Relaxed crystal structures

CaTeI (P21/c), relaxed in r2SCAN+rVV10:
{"group": "P2_1/c", "cell": {"a": 8.901, "b": 4.626, "c": 9.548, "beta": 90.8}, "sites": [["Ca", "4e", 0.2528, 0.6896, 0.1305], ["Te", "4e", 0.0015, 0.1863, 0.121], ["I", "4e", 0.3777, 0.2278, 0.3728]]}

ZrTeI (P-1), relaxed in r2SCAN+rVV10:
{"group": "P-1", "cell": {"a": 6.97, "b": 4.018, "c": 7.433, "alpha": 74.42, "beta": 81.49, "gamma": 90.85}, "sites": [["Zr", "2i", 0.2029, 0.2393, -0.0086], ["Te", "2i", 0.8669, 0.1272, 0.2757], ["I", "2i", 0.3794, 0.63, 0.2313]]}

HfTeI (P-1), relaxed in r2SCAN+rVV10:
{"group": "P-1", "cell": {"a": 6.923, "b": 3.925, "c": 7.413, "alpha": 74.54, "beta": 81.06, "gamma": 90.86}, "sites": [["Hf", "2i", 0.1995, 0.237, 0.9915], ["Te", "2i", 0.8652, 0.1264, 0.2771], ["I", "2i", 0.3803, 0.6304, 0.2269]]}

HfTeI (P-1), relaxed in optB86b-vdW:
{"group": "P-1", "cell": {"a": 6.908, "b": 7.753, "c": 7.392, "alpha": 74.7, "beta": 80.61, "gamma": 89.98}, "sites": [["Hf", "2i", 0.1963, 0.1149, 0.9918], ["Hf", "2i", 0.205, 0.6394, 0.9901], ["Te", "2i", 0.8652, 0.0535, 0.2902], ["Te", "2i", 0.8671, 0.5558, 0.2716], ["I", "2i", 0.3775, 0.3174, 0.2253], ["I", "2i", 0.3845, 0.8174, 0.2333]]}

InSnTeI (Pm), relaxed in r2SCAN+rVV10:
{"group": "Pm", "cell": {"a": 5.047, "b": 4.38, "c": 6.606, "beta": 68.75}, "sites": [["Sn", "1a", 0.028, 0, 0.015], ["Te", "1b", 0.4402, 0.5, -0.0754], ["I", "1a", 0.1091, 0, 0.5194], ["In", "1b", 0.6268, 0.5, 0.4133]]}

NaSnTeI (Pmm2), relaxed in r2SCAN+rVV10:
{"group": "Pmm2", "cell": {"a": 19.347, "b": 4.476, "c": 4.525}, "sites": [["Sn", "1a", 0, 0, 0.025], ["Te", "1b", 0, 0.5, 0.5039], ["Te", "2e", 0.1634, 0, -0.0005], ["Sn", "2f", 0.1585, 0.5, 0.5473], ["Na", "2e", 0.3329, 0, 0.0169], ["I", "2f", 0.3351, 0.5, 0.5163], ["I", "1c", 0.5, 0, 0.0181], ["Na", "1d", 0.5, 0.5, 0.5184]]}

LiSnTeI (Pmm2), relaxed in r2SCAN+rVV10:
{"group": "Pmm2", "cell": {"a": 18.395, "b": 4.429, "c": 4.451}, "sites": [["Sn", "1a", 0, 0, 0.015], ["Te", "1b", 0, 0.5, 0.5028], ["Te", "2e", 0.1744, 0, 0.0005], ["Sn", "2f", 0.1665, 0.5, 0.5294], ["Li", "2e", 0.3398, 0, 0.0306], ["I", "2f", 0.345, 0.5, 0.4921], ["I", "1c", 0.5, 0, -0.0049], ["Li", "1d", 0.5, 0.5, 0.5633]]}

NaSnTeI (Pmm2), relaxed in r2SCAN+rVV10:
{"group": "Pmm2", "cell": {"a": 32.109, "b": 4.484, "c": 4.523}, "sites": [["Sn", "1a", 0, 0, 0.025], ["Te", "1b", 0, 0.5, 0.4797], ["Te", "2e", 0.0989, 0, -0.0225], ["Sn", "2f", 0.1005, 0.5, 0.5025], ["Sn", "2e", 0.1929, 0, 0.016], ["Te", "2f", 0.1967, 0.5, 0.4718], ["I", "2e", 0.3007, 0, -0.0086], ["Na", "2f", 0.2999, 0.5, 0.4927], ["Na", "2e", 0.4005, 0, -0.0084], ["I", "2f", 0.4001, 0.5, 0.4917], ["I", "1c", 0.5, 0, -0.009], ["Na", "1d", 0.5, 0.5, 0.4911]]}

NaSnTeI (P4/nmm), relaxed in r2SCAN+rVV10:
{"group": "P4/nmm", "origin": 2, "cell": {"a": 4.492, "c": 25.799}, "sites": [["Na", "2c", 0.25, 0.25, 0.0618], ["Na", "2c", 0.25, 0.25, 0.8133], ["Sn", "2c", 0.25, 0.25, 0.3214], ["Sn", "2c", 0.25, 0.25, 0.5674], ["Te", "2c", 0.25, 0.25, 0.4379], ["Te", "2c", 0.25, 0.25, 0.6852], ["I", "2c", 0.25, 0.25, 0.1862], ["I", "2c", 0.25, 0.25, 0.9377]]}
